Relaxed surfaces of Sr2NiWO6 (I4/m)

Miller indices refer to the conventional cell with roughly a = 5.6 Å, c = 7.9 Å. A slab's termination, or an adsorbate's site, needn't be the most stable one. Unless it was free, the lattice is the bulk crystal's, which may come from another functional.

A (101) slab (4 Ni, 24 O, 8 Sr and 4 W atoms, net moment 4 μB), relaxed in r2SCAN+U:
40
Lattice="5.5555 0 0 0 9.7125 0 0 0 24.5138" pbc="T T F"
Ni 0.098 0.021 8.375
O 1.812 0.499 8.659
O 5.273 8 8.767
O 4.379 1.185 8.92
O 1.436 5.865 8.885
O 2.474 3.131 8.981
Sr 0.014 3.354 8.968
O 4.277 5.469 8.951
Sr 2.785 7.939 9.072
W 0 6.396 9.854
W 2.776 1.637 9.976
O 3 0.004 11.044
O 1.198 2.021 10.975
O 1.233 7.41 11.045
O 0.221 4.861 11.061
Sr 2.783 4.878 11.054
O 4.132 7.074 11.081
O 3.903 2.579 11.182
Sr 5.513 9.588 11.386
Ni 5.549 3.177 12.267
Ni 2.773 8.035 12.27
Sr 0.03 6.477 13.151
O 1.637 3.781 13.353
Sr 2.761 1.48 13.487
O 5.325 1.494 13.47
O 2.544 6.353 13.491
O 4.316 8.655 13.495
O 1.416 8.998 13.459
O 4.344 4.333 13.554
W 2.77 4.721 14.559
W 5.546 9.675 14.684
O 3.071 3.224 15.548
Sr 2.764 8.13 15.466
O 4.106 0.496 15.645
O 1.265 0.892 15.589
Sr 5.53 3.009 15.566
O 1.172 5.172 15.622
O 0.271 8.073 15.776
O 3.742 5.855 15.867
Ni 5.454 6.337 16.164

A (101) slab with H added as an adsorbate (1 H, 4 Ni, 24 O, 8 Sr and 4 W atoms, net moment 1 μB), relaxed in r2SCAN+U with the first 11 atoms held:
41
Lattice="5.5555 0 0 0 9.7125 0 0 0 24.5138" pbc="T T F"
Ni 0.091 0.021 6.992
O 1.806 0.473 7.41
O 1.415 5.861 7.614
O 5.267 8.022 7.553
O 4.392 1.175 7.661
O 2.466 3.111 7.692
Sr 0.01 3.35 7.735
O 4.263 5.473 7.713
Sr 2.783 7.927 7.837
W 5.553 6.396 8.607
W 2.779 1.631 8.697
O 1.195 2.025 9.678
O 2.948 0.003 9.832
O 0.13 4.851 9.786
Sr 2.788 4.896 9.816
O 1.315 7.307 9.814
O 3.912 2.534 9.916
O 4.211 7.173 9.87
Sr 5.544 9.547 10.14
Ni 0.013 3.138 11.01
Ni 2.77 8.03 11.071
O 1.609 4.006 11.884
Sr 0.029 6.318 11.912
Sr 2.726 1.546 12.108
O 0.121 1.47 12.245
O 2.939 6.348 12.259
O 1.226 8.703 12.263
O 4.287 4.031 12.357
O 4.085 8.995 12.478
W 2.729 4.676 13.315
W 5.52 9.664 13.486
O 1.24 5.538 14.128
O 2.432 3.068 14.18
O 1.841 0.455 14.261
Sr 2.612 7.846 14.258
Sr 5.484 3.266 14.369
O 4.696 1.022 14.666
H 2.067 1.26 14.745
O 3.858 5.256 14.731
O 0.044 8.219 14.666
Ni 5.29 6.412 14.929

A (101) slab with H added as an adsorbate (1 H, 4 Ni, 24 O, 8 Sr and 4 W atoms, net moment 1 μB), relaxed in r2SCAN+U with the first 11 atoms held:
41
Lattice="5.5555 0 0 0 9.7125 0 0 0 24.5138" pbc="T T F"
Ni 0.091 0.021 6.992
O 1.806 0.473 7.41
O 1.415 5.861 7.614
O 5.267 8.022 7.553
O 4.392 1.175 7.661
O 2.466 3.111 7.692
Sr 0.01 3.35 7.735
O 4.263 5.473 7.713
Sr 2.783 7.927 7.837
W 5.553 6.396 8.607
W 2.779 1.631 8.697
O 1.198 2.043 9.682
O 2.928 0.002 9.813
O 0.149 4.848 9.796
Sr 2.785 4.887 9.831
O 1.304 7.328 9.804
O 3.925 2.524 9.92
O 4.21 7.171 9.851
Sr 5.517 9.554 10.126
Ni 0.037 3.14 11.007
Ni 2.792 8.049 11.037
Sr 0.042 6.292 11.896
O 1.578 4.013 12.005
O 2.908 6.35 12.14
Sr 2.847 1.648 12.249
O 0.174 1.464 12.259
O 4.272 3.988 12.335
O 1.131 8.587 12.303
O 4.094 9.017 12.382
W 2.803 4.775 13.33
W 0.087 9.682 13.45
O 1.348 5.686 14.201
Sr 2.782 7.901 14.183
O 1.62 0.42 14.32
O 2.522 3.283 14.342
O 4.386 1.325 14.36
Sr 0.064 3.425 14.377
O 4.085 5.543 14.494
Ni 5.499 6.814 14.833
O 5.037 8.604 14.897
H 3.725 1.022 14.988

A (101) slab with H added as an adsorbate (1 H, 4 Ni, 24 O, 8 Sr and 4 W atoms, net moment 1 μB), relaxed in r2SCAN+U with the first 11 atoms held:
41
Lattice="5.5555 0 0 0 9.7125 0 0 0 24.5138" pbc="T T F"
Ni 0.091 0.021 6.992
O 1.806 0.473 7.41
O 1.415 5.861 7.614
O 5.267 8.022 7.553
O 4.392 1.175 7.661
O 2.466 3.111 7.692
Sr 0.01 3.35 7.735
O 4.263 5.473 7.713
Sr 2.783 7.927 7.837
W 5.553 6.396 8.607
W 2.779 1.631 8.697
O 1.187 2.041 9.662
O 2.928 0.008 9.822
O 0.143 4.847 9.796
Sr 2.78 4.891 9.775
O 1.311 7.304 9.807
O 3.905 2.537 9.929
O 4.205 7.159 9.86
Sr 5.54 9.552 10.181
Ni 0.03 3.122 10.987
Ni 2.782 8.046 11.06
Sr 0.042 6.351 11.905
O 1.601 4.014 11.952
O 0.167 1.483 12.232
Sr 2.782 1.508 12.198
O 2.934 6.335 12.225
O 4.292 4.003 12.348
O 1.192 8.579 12.293
O 4.083 8.98 12.39
W 2.794 4.694 13.274
W 0.029 9.657 13.501
O 1.28 5.618 14.188
Sr 2.722 7.906 14.203
Sr 0.039 3.171 14.297
O 2.477 3.204 14.275
O 1.507 0.397 14.468
O 4.245 1.155 14.46
O 3.99 5.393 14.638
H 3.421 0.963 14.928
O 5.11 8.201 14.864
Ni 5.439 6.45 15.071

A (101) slab with H added as an adsorbate (1 H, 4 Ni, 24 O, 8 Sr and 4 W atoms, net moment 1 μB), relaxed in r2SCAN+U with the first 11 atoms held:
41
Lattice="5.5555 0 0 0 9.7125 0 0 0 24.5138" pbc="T T F"
Ni 0.091 0.021 6.992
O 1.806 0.473 7.41
O 1.415 5.861 7.614
O 5.267 8.022 7.553
O 4.392 1.175 7.661
O 2.466 3.111 7.692
Sr 0.01 3.35 7.735
O 4.263 5.473 7.713
Sr 2.783 7.927 7.837
W 5.553 6.396 8.607
W 2.779 1.631 8.697
O 1.221 2.024 9.723
O 3.008 0.008 9.794
O 0.221 4.868 9.83
Sr 2.772 4.88 9.84
O 4.138 7.073 9.846
O 1.241 7.405 9.784
O 3.915 2.589 9.886
Sr 5.524 9.565 10.09
Ni 0.003 3.177 11.026
Ni 2.78 8.033 11.016
Sr 0.001 6.452 11.944
Sr 2.765 1.481 12.064
O 5.299 1.459 12.147
O 2.495 6.322 12.15
O 1.58 3.651 12.229
O 1.428 9.007 12.191
O 4.28 4.231 12.349
O 4.335 8.653 12.266
W 2.755 4.798 13.333
W 0.015 0.01 13.402
O 1.323 0.999 14.244
Sr 2.793 8.186 14.193
Sr 5.543 3.094 14.265
O 4.155 0.568 14.395
O 1.214 5.251 14.425
O 0.328 8.156 14.534
O 3.105 3.218 14.642
O 3.833 5.989 14.567
H 2.691 2.339 14.675
Ni 5.517 6.429 15.08

A (101) slab with H added as an adsorbate (1 H, 4 Ni, 24 O, 8 Sr and 4 W atoms, net moment 1 μB), relaxed in r2SCAN+U with the first 11 atoms held:
41
Lattice="5.5555 0 0 0 9.7125 0 0 0 24.5138" pbc="T T F"
Ni 0.091 0.021 6.992
O 1.806 0.473 7.41
O 1.415 5.861 7.614
O 5.267 8.022 7.553
O 4.392 1.175 7.661
O 2.466 3.111 7.692
Sr 0.01 3.35 7.735
O 4.263 5.473 7.713
Sr 2.783 7.927 7.837
W 5.553 6.396 8.607
W 2.779 1.631 8.697
O 1.207 2.032 9.696
O 2.991 0.002 9.769
O 0.215 4.859 9.813
Sr 2.784 4.869 9.754
O 4.13 7.068 9.844
O 1.251 7.364 9.812
O 3.906 2.586 9.897
Sr 5.528 9.603 10.104
Ni 5.524 3.181 11.017
Ni 2.781 8.056 11.017
O 1.702 3.746 12.025
Sr 5.534 6.526 11.952
O 1.399 9.007 12.142
Sr 2.786 1.429 12.159
O 5.343 1.528 12.184
O 4.271 8.767 12.209
O 4.327 4.32 12.37
O 2.71 6.425 12.399
W 2.645 4.719 13.27
W 0.001 9.662 13.423
O 1.051 5.208 14.142
O 1.326 0.898 14.264
Sr 5.454 2.984 14.298
Sr 2.731 8.261 14.268
O 4.167 0.605 14.405
O 0.238 8.062 14.389
O 3.058 3.445 14.5
Ni 5.241 6.269 14.889
O 3.388 5.999 15.084
H 3.082 5.422 15.789

A (101) slab with H added as an adsorbate (1 H, 4 Ni, 24 O, 8 Sr and 4 W atoms, net moment 1 μB), relaxed in r2SCAN+U with the first 11 atoms held:
41
Lattice="5.5555 0 0 0 9.7125 0 0 0 24.5138" pbc="T T F"
Ni 0.091 0.021 6.992
O 1.806 0.473 7.41
O 1.415 5.861 7.614
O 5.267 8.022 7.553
O 4.392 1.175 7.661
O 2.466 3.111 7.692
Sr 0.01 3.35 7.735
O 4.263 5.473 7.713
Sr 2.783 7.927 7.837
W 5.553 6.396 8.607
W 2.779 1.631 8.697
O 1.22 2.045 9.705
Sr 2.787 4.858 9.731
O 0.23 4.856 9.814
O 1.247 7.358 9.817
O 2.98 9.711 9.762
O 3.913 2.585 9.876
O 4.122 7.06 9.85
Sr 5.522 9.606 10.098
Ni 5.511 3.178 11.008
Ni 2.764 8.069 11.023
Sr 5.489 6.584 12.011
Sr 2.776 1.38 12.104
O 5.343 1.527 12.125
O 1.359 8.996 12.129
O 1.652 3.673 12.186
O 4.227 8.816 12.192
O 4.249 4.276 12.292
O 2.775 6.476 12.481
W 2.646 4.784 13.269
W 5.53 9.689 13.406
O 1.314 0.93 14.234
O 1.075 5.342 14.156
O 4.15 0.735 14.343
Sr 5.462 3.031 14.26
O 0.134 8.097 14.359
Sr 2.713 8.348 14.451
O 3.269 3.943 14.731
Ni 5.195 6.274 15.019
O 3.592 6.691 15.914
H 3.17 5.882 16.215

A (101) slab with H added as an adsorbate (1 H, 4 Ni, 24 O, 8 Sr and 4 W atoms, net moment 1 μB), relaxed in r2SCAN+U with the first 11 atoms held:
41
Lattice="5.5555 0 0 0 9.7125 0 0 0 24.5138" pbc="T T F"
Ni 0.091 0.021 6.992
O 1.806 0.473 7.41
O 1.415 5.861 7.614
O 5.267 8.022 7.553
O 4.392 1.175 7.661
O 2.466 3.111 7.692
Sr 0.01 3.35 7.735
O 4.263 5.473 7.713
Sr 2.783 7.927 7.837
W 5.553 6.396 8.607
W 2.779 1.631 8.697
O 1.234 2.031 9.742
O 2.988 0.005 9.811
O 0.249 4.865 9.787
O 1.221 7.426 9.82
O 3.942 2.56 9.86
Sr 2.791 4.875 9.853
O 4.121 7.07 9.85
Sr 5.493 9.59 10.11
Ni 5.551 3.174 10.989
Ni 2.779 8.041 11.048
Sr 5.549 6.408 11.921
O 4.232 4.274 12.039
Sr 2.774 1.571 12.111
O 5.304 1.498 12.203
O 1.531 3.851 12.193
O 2.499 6.376 12.258
O 4.326 8.673 12.272
O 1.458 9.08 12.373
W 2.862 4.733 13.323
W 0.036 9.707 13.439
O 3.186 3.121 14.185
Sr 0.075 3.287 14.226
Sr 2.891 7.94 14.239
O 3.772 0.508 14.303
O 4.165 5.722 14.267
O 0.961 1.09 14.52
O 1.553 5.205 14.612
O 0.057 8.285 14.64
H 3.514 1.369 14.674
Ni 0.234 6.46 14.941

A (101) slab with H added as an adsorbate (1 H, 4 Ni, 24 O, 8 Sr and 4 W atoms, net moment 1 μB), relaxed in r2SCAN+U with the first 11 atoms held:
41
Lattice="5.5555 0 0 0 9.7125 0 0 0 24.5138" pbc="T T F"
Ni 0.091 0.021 6.992
O 1.806 0.473 7.41
O 1.415 5.861 7.614
O 5.267 8.022 7.553
O 4.392 1.175 7.661
O 2.466 3.111 7.692
Sr 0.01 3.35 7.735
O 4.263 5.473 7.713
Sr 2.783 7.927 7.837
W 5.553 6.396 8.607
W 2.779 1.631 8.697
O 1.219 2.026 9.712
O 3.007 0.014 9.811
O 0.223 4.867 9.819
Sr 2.777 4.861 9.795
O 4.126 7.072 9.845
O 1.239 7.403 9.803
O 3.919 2.593 9.868
Sr 5.528 9.572 10.133
Ni 5.535 3.158 11.02
Ni 2.785 8.067 11.03
Sr 5.531 6.434 11.921
Sr 2.775 1.503 12.092
O 5.296 1.461 12.112
O 1.606 3.732 12.146
O 2.536 6.337 12.166
O 4.245 4.217 12.291
O 4.367 8.622 12.309
O 1.461 9.019 12.278
W 2.691 4.845 13.285
W 0.02 0.055 13.462
O 1.254 1.177 14.244
O 1.138 5.295 14.232
O 4.073 0.609 14.332
Sr 5.418 3.201 14.294
Sr 2.805 8.167 14.255
O 2.968 3.227 14.523
O 3.808 5.725 14.5
H 2.5 2.37 14.581
O 0.375 8.37 14.708
Ni 5.452 6.597 14.881

A (101) slab with H added as an adsorbate (1 H, 4 Ni, 24 O, 8 Sr and 4 W atoms, net moment 1 μB), relaxed in r2SCAN+U with the first 11 atoms held:
41
Lattice="5.5555 0 0 0 9.7125 0 0 0 24.5138" pbc="T T F"
Ni 0.091 0.021 6.992
O 1.806 0.473 7.41
O 1.415 5.861 7.614
O 5.267 8.022 7.553
O 4.392 1.175 7.661
O 2.466 3.111 7.692
Sr 0.01 3.35 7.735
O 4.263 5.473 7.713
Sr 2.783 7.927 7.837
W 5.553 6.396 8.607
W 2.779 1.631 8.697
O 1.225 2.026 9.74
O 3.006 0.009 9.815
O 0.232 4.858 9.791
Sr 2.793 4.878 9.842
O 4.135 7.086 9.837
O 1.229 7.422 9.801
O 3.932 2.563 9.871
Sr 5.525 9.577 10.108
Ni 5.525 3.169 10.998
Ni 2.762 8.054 11.019
Sr 0.013 6.335 11.898
O 4.21 4.234 12.123
O 2.558 6.377 12.134
Sr 2.694 1.623 12.206
O 1.5 3.861 12.159
O 5.3 1.494 12.26
O 4.425 8.57 12.289
O 1.452 9.082 12.338
W 2.763 4.791 13.316
W 5.442 9.687 13.431
Sr 2.741 7.927 14.162
O 3.913 0.417 14.308
O 1.143 1.323 14.348
O 3.036 3.277 14.293
Sr 5.481 3.403 14.271
O 1.315 5.463 14.345
O 4.037 5.771 14.338
Ni 0.004 6.795 14.84
O 0.488 8.582 14.851
H 1.838 1.048 14.954

A (101) slab (4 Ni, 24 O, 8 Sr and 4 W atoms), relaxed in r2SCAN+U with the first 11 atoms held:
40
Lattice="5.5555 0 0 0 9.7125 0 0 0 24.5138" pbc="T T F"
Ni 0.091 0.021 6.992
O 1.806 0.473 7.41
O 1.415 5.861 7.614
O 5.267 8.022 7.553
O 4.392 1.175 7.661
O 2.466 3.111 7.692
Sr 0.01 3.35 7.735
O 4.263 5.473 7.713
Sr 2.783 7.927 7.837
W 5.553 6.396 8.607
W 2.779 1.631 8.697
O 1.213 2.029 9.717
O 3.001 0.005 9.78
O 0.228 4.862 9.813
Sr 2.784 4.877 9.815
O 4.135 7.067 9.842
O 1.239 7.397 9.791
O 3.913 2.584 9.897
Sr 5.519 9.586 10.09
Ni 5.55 3.179 11.006
Ni 2.772 8.035 11.007
Sr 0.025 6.485 11.92
O 1.631 3.773 12.114
Sr 2.761 1.48 12.196
O 5.316 1.496 12.2
O 2.542 6.352 12.231
O 4.304 8.673 12.223
O 1.409 9.003 12.172
O 4.331 4.328 12.294
W 2.765 4.726 13.313
W 5.547 9.676 13.407
Sr 2.761 8.144 14.178
O 1.28 0.886 14.303
Sr 5.533 3.009 14.279
O 3.079 3.247 14.32
O 1.152 5.182 14.35
O 4.128 0.497 14.398
O 0.277 8.051 14.462
O 3.738 5.885 14.599
Ni 5.454 6.337 15.015
